Relaxed structures: Pmc21 AlInN2(100) [wurtzite (11-20)] on F-43m SiGe(110)

2 cells of AlInN2(100) on 3 of SiGe(110), with [001] along [001]; the film is strained by +3.0% and +1.8% in the plane and −1.3% along its normal. The learned potential PET-MAD placed the film on the substrate, for up to three pairs of terminations. DFT then relaxed up to 6 Å on each side of the interface, with the rest of the substrate held and the rest of the film rigid, and the same atoms of each slab alone.

The strained slab of Pmc21 AlInN2(100) [wurtzite (11-20)] alone (24 Al, 24 In and 48 N atoms), relaxed in r2SCAN+rVV10:
96
Lattice="0 5.5305 0 -11.7319 0 0 0 0 32" pbc="T T F"
N -7.457 1.023 7.141
N -1.591 1.023 7.141
N -11.226 3.789 7.144
N -5.36 3.789 7.144
In -11.362 0.322 7.162
In -5.496 0.322 7.162
In -7.321 3.087 7.165
In -1.455 3.087 7.164
Al -8.4 0.428 8.643
Al -2.534 0.427 8.643
N -10.109 1.273 8.62
N -4.243 1.273 8.62
Al -10.282 3.192 8.643
Al -4.416 3.191 8.643
N -8.573 4.04 8.621
N -2.708 4.039 8.621
In -11.255 0.405 10.281
In -5.389 0.405 10.281
N -7.513 0.958 10.305
N -1.647 0.958 10.305
In -7.427 3.18 10.286
In -1.562 3.18 10.286
N -11.167 3.715 10.308
N -5.301 3.715 10.308
Al -8.404 0.414 11.908
Al -2.538 0.414 11.908
N -10.127 1.233 11.908
N -4.261 1.233 11.908
Al -10.27 3.153 11.907
Al -4.404 3.153 11.907
N -8.564 4.024 11.907
N -2.698 4.024 11.907
In -11.253 0.388 13.53
In -5.387 0.388 13.53
N -7.5 0.968 13.53
N -1.634 0.968 13.53
In -7.42 3.186 13.529
In -1.554 3.186 13.529
N -11.166 3.7 13.529
N -5.3 3.7 13.529
Al -8.404 0.414 15.152
Al -2.538 0.414 15.152
N -10.127 1.233 15.153
N -4.261 1.233 15.153
Al -10.27 3.153 15.152
Al -4.404 3.153 15.152
N -8.564 4.024 15.152
N -2.698 4.024 15.152
In -11.253 0.388 16.775
In -5.387 0.388 16.775
N -7.5 0.968 16.774
N -1.634 0.968 16.774
In -7.42 3.186 16.773
In -1.554 3.186 16.773
N -11.166 3.7 16.774
N -5.3 3.7 16.774
Al -8.404 0.414 18.396
Al -2.538 0.414 18.396
N -10.127 1.233 18.397
N -4.261 1.233 18.397
Al -10.27 3.153 18.396
Al -4.404 3.153 18.396
N -8.564 4.024 18.396
N -2.698 4.024 18.396
In -11.253 0.388 20.02
In -5.387 0.388 20.02
N -7.5 0.968 20.019
N -1.634 0.968 20.019
In -7.42 3.186 20.018
In -1.554 3.186 20.018
N -11.166 3.7 20.018
N -5.3 3.7 20.018
Al -8.41 0.407 21.603
Al -2.544 0.407 21.603
N -10.133 1.237 21.649
N -4.267 1.237 21.649
Al -10.256 3.162 21.605
Al -4.39 3.162 21.605
N -8.539 4.01 21.653
N -2.673 4.01 21.653
N -7.491 0.99 23.226
N -1.625 0.99 23.226
N -11.177 3.753 23.224
N -5.311 3.753 23.224
In -11.28 0.438 23.349
In -5.414 0.438 23.349
In -7.388 3.205 23.349
In -1.522 3.205 23.349
Al -8.624 0.344 24.571
Al -2.758 0.344 24.571
Al -10.044 3.11 24.571
Al -4.179 3.11 24.571
N -10.088 1.345 24.861
N -4.222 1.345 24.861
N -8.581 4.111 24.86
N -2.715 4.111 24.86

The interface (24 Al, 36 Ge, 6 H, 24 In, 48 N and 36 Si atoms), relaxed in r2SCAN+rVV10:
174
Lattice="0 5.5305 0 -11.7319 0 0 0 0 56" pbc="T T F"
H -11.718 0.519 6.91
H -7.808 0.519 6.91
H -3.897 0.519 6.91
H -9.77 3.64 6.88
H -5.859 3.64 6.88
H -1.949 3.64 6.88
Si -11.725 1.399 8.118
Si -7.814 1.399 8.118
Si -3.903 1.399 8.118
Ge -9.769 2.748 8.133
Ge -5.858 2.748 8.133
Ge -1.948 2.748 8.133
Ge -11.725 0.002 10.053
Ge -7.814 0.002 10.053
Ge -3.903 0.002 10.053
Si -9.771 4.153 10.052
Si -5.86 4.153 10.052
Si -1.95 4.153 10.052
Si -11.729 1.384 12.005
Si -7.819 1.384 12.005
Si -3.908 1.384 12.005
Ge -9.773 2.767 12.007
Ge -5.862 2.767 12.007
Ge -1.952 2.767 12.007
Ge -7.821 0 13.961
Ge -3.911 0 13.961
Ge 0 0 13.961
Si -9.777 4.148 13.961
Si -5.866 4.148 13.961
Si -1.955 4.148 13.961
Si -7.821 1.383 15.916
Si -3.911 1.383 15.916
Si 0 1.383 15.916
Ge -9.777 2.765 15.916
Ge -5.866 2.765 15.916
Ge -1.955 2.765 15.916
Ge -7.821 0 17.872
Ge -3.911 0 17.872
Ge 0 0 17.872
Si -9.777 4.148 17.872
Si -5.866 4.148 17.872
Si -1.955 4.148 17.872
Si -7.821 1.383 19.827
Si -3.911 1.383 19.827
Si 0 1.383 19.827
Ge -9.777 2.765 19.827
Ge -5.866 2.765 19.827
Ge -1.955 2.765 19.827
Ge -7.821 0 21.782
Ge -3.911 0 21.782
Ge 0 0 21.782
Si -9.777 4.148 21.782
Si -5.866 4.148 21.782
Si -1.955 4.148 21.782
Si -7.821 1.383 23.738
Si -3.911 1.383 23.738
Si 0 1.383 23.738
Ge -9.777 2.765 23.738
Ge -5.866 2.765 23.738
Ge -1.955 2.765 23.738
Si -5.883 4.218 25.608
Ge -3.897 5.492 25.633
Ge -7.87 0.031 25.709
Si -1.946 4.108 25.723
Ge -0.007 5.525 25.721
Si -9.803 4.139 25.761
Si -3.978 1.33 27.545
Ge -5.82 2.828 27.483
Si -7.798 1.557 27.571
Ge -1.979 2.6 27.625
Si -11.699 1.314 27.736
Ge -9.825 2.828 27.819
Ge -7.645 0.143 29.422
Ge -4.064 0.048 29.512
Si -5.905 4.038 29.492
Si -2.227 4.033 29.477
Ge -0.174 5.391 29.688
Si -10.232 3.495 30.167
N -2.292 3.603 31.247
N -0.93 0.781 31.308
N -7.138 0.91 31.336
N -8.801 3.558 31.331
Al -6.945 2.778 31.369
Al -2.659 0.021 31.528
Al -0.625 2.639 31.458
Al -8.728 5.454 31.547
In -3.767 2.748 32.757
In -5.789 5.519 32.787
N -5.928 3.287 32.947
N -3.66 0.524 33.029
In -11.68 5.386 33.011
N -9.614 0.448 33.09
In -9.665 2.62 33.059
N 0.001 3.215 33.141
N -6.913 0.751 34.537
N -2.698 3.505 34.528
N -1.103 0.743 34.601
Al -6.768 2.681 34.59
Al -0.981 2.663 34.643
N -8.482 3.51 34.611
Al -8.622 5.422 34.636
Al -2.811 5.432 34.624
N -9.565 0.435 36.219
N -3.699 0.435 36.219
In -9.651 2.654 36.22
In -3.785 2.654 36.22
N -5.899 3.234 36.22
N -0.033 3.234 36.22
In -11.684 5.452 36.219
In -5.818 5.452 36.219
N -6.963 0.759 37.841
N -1.097 0.759 37.841
Al -6.802 2.68 37.842
Al -0.936 2.68 37.842
N -8.525 3.499 37.843
N -2.659 3.499 37.843
Al -8.669 5.419 37.841
Al -2.803 5.419 37.841
N -9.565 0.435 39.464
N -3.699 0.435 39.464
In -9.651 2.654 39.465
In -3.785 2.654 39.465
N -5.899 3.234 39.464
N -0.033 3.234 39.464
In -11.684 5.452 39.463
In -5.818 5.452 39.463
N -6.963 0.759 41.086
N -1.097 0.759 41.086
Al -6.802 2.68 41.086
Al -0.936 2.68 41.086
N -8.525 3.499 41.087
N -2.659 3.499 41.087
Al -8.669 5.419 41.086
Al -2.803 5.419 41.086
N -9.565 0.435 42.708
N -3.699 0.435 42.708
In -9.651 2.654 42.709
In -3.785 2.654 42.709
N -5.899 3.234 42.709
N -0.033 3.234 42.709
In -11.684 5.452 42.708
In -5.818 5.452 42.708
N -6.963 0.759 44.33
N -1.097 0.759 44.33
Al -6.802 2.68 44.331
Al -0.936 2.68 44.331
N -8.525 3.499 44.331
N -2.659 3.499 44.331
Al -8.669 5.419 44.331
Al -2.803 5.419 44.331
N -9.565 0.451 45.936
N -3.699 0.451 45.936
In -9.654 2.672 45.947
In -3.788 2.672 45.947
N -5.911 3.225 45.941
N -0.045 3.225 45.941
In -11.69 5.448 45.938
In -5.824 5.448 45.938
N -6.966 0.771 47.613
N -1.1 0.771 47.613
Al -6.802 2.692 47.595
Al -0.936 2.692 47.595
N -8.512 3.536 47.616
N -2.646 3.536 47.616
Al -8.674 5.457 47.592
Al -2.808 5.457 47.592
N -9.612 0.533 49.093
N -3.746 0.533 49.093
In -9.775 2.588 49.059
In -3.909 2.588 49.059
N -5.866 3.297 49.1
N -0.001 3.297 49.1
In -11.567 5.352 49.052
In -5.701 5.352 49.052

The strained slab of Pmc21 AlInN2(100) [wurtzite (11-20)] alone (24 Al, 24 In and 48 N atoms), relaxed in r2SCAN+rVV10:
96
Lattice="0 5.5305 0 -11.7319 0 0 0 0 32" pbc="T T F"
N -7.06 0.889 7.126
N -1.194 0.889 7.126
N -8.573 3.654 7.128
N -2.707 3.654 7.127
Al -7.108 2.655 7.417
Al -1.242 2.655 7.417
Al -8.526 5.42 7.415
Al -2.66 5.42 7.415
In -5.871 5.519 8.649
In -0.005 5.52 8.649
In -9.762 2.754 8.651
In -3.896 2.754 8.65
N -9.655 0.54 8.769
N -3.789 0.54 8.769
N -5.978 3.307 8.769
N -0.112 3.308 8.769
N -7.023 0.807 10.344
N -1.158 0.806 10.344
N -8.612 3.564 10.348
N -2.746 3.563 10.348
Al -6.894 2.732 10.392
Al -1.028 2.731 10.392
Al -8.737 5.487 10.388
Al -2.872 5.486 10.388
N -9.647 0.495 11.98
N -3.781 0.495 11.98
In -9.734 2.713 11.981
In -3.868 2.713 11.981
N -5.981 3.293 11.981
N -0.115 3.293 11.981
In -5.901 5.511 11.98
In -0.035 5.511 11.98
N -7.045 0.819 13.602
N -1.179 0.819 13.602
Al -6.884 2.74 13.603
Al -1.018 2.74 13.603
N -8.608 3.558 13.603
N -2.742 3.558 13.603
Al -8.751 5.478 13.602
Al -2.885 5.478 13.602
N -9.647 0.495 15.224
N -3.781 0.495 15.224
In -9.734 2.713 15.226
In -3.868 2.713 15.226
N -5.981 3.293 15.225
N -0.115 3.293 15.225
In -5.901 5.511 15.224
In -0.035 5.511 15.224
N -7.045 0.819 16.847
N -1.179 0.819 16.847
Al -6.884 2.74 16.847
Al -1.018 2.74 16.847
N -8.608 3.558 16.848
N -2.742 3.558 16.848
Al -8.751 5.478 16.847
Al -2.885 5.478 16.847
N -9.647 0.495 18.469
N -3.781 0.495 18.469
In -9.734 2.713 18.47
In -3.868 2.713 18.47
N -5.981 3.293 18.47
N -0.115 3.293 18.47
In -5.901 5.511 18.469
In -0.035 5.511 18.469
N -7.045 0.819 20.091
N -1.179 0.819 20.091
Al -6.884 2.74 20.092
Al -1.018 2.74 20.092
N -8.608 3.558 20.092
N -2.742 3.558 20.092
Al -8.751 5.478 20.091
Al -2.885 5.478 20.091
N -9.648 0.51 21.697
N -3.782 0.51 21.697
In -9.736 2.732 21.708
In -3.87 2.732 21.708
N -5.993 3.284 21.702
N -0.127 3.284 21.702
In -5.907 5.507 21.698
In -0.041 5.507 21.698
N -7.048 0.83 23.374
N -1.182 0.83 23.374
Al -6.884 2.752 23.356
Al -1.018 2.752 23.356
N -8.594 3.596 23.377
N -2.728 3.596 23.377
Al -8.756 5.516 23.352
Al -2.89 5.516 23.352
In -9.858 2.647 24.819
In -3.992 2.647 24.819
In -11.649 5.411 24.813
In -5.783 5.411 24.813
N -9.695 0.592 24.854
N -3.829 0.592 24.854
N -5.949 3.356 24.861
N -0.083 3.356 24.861
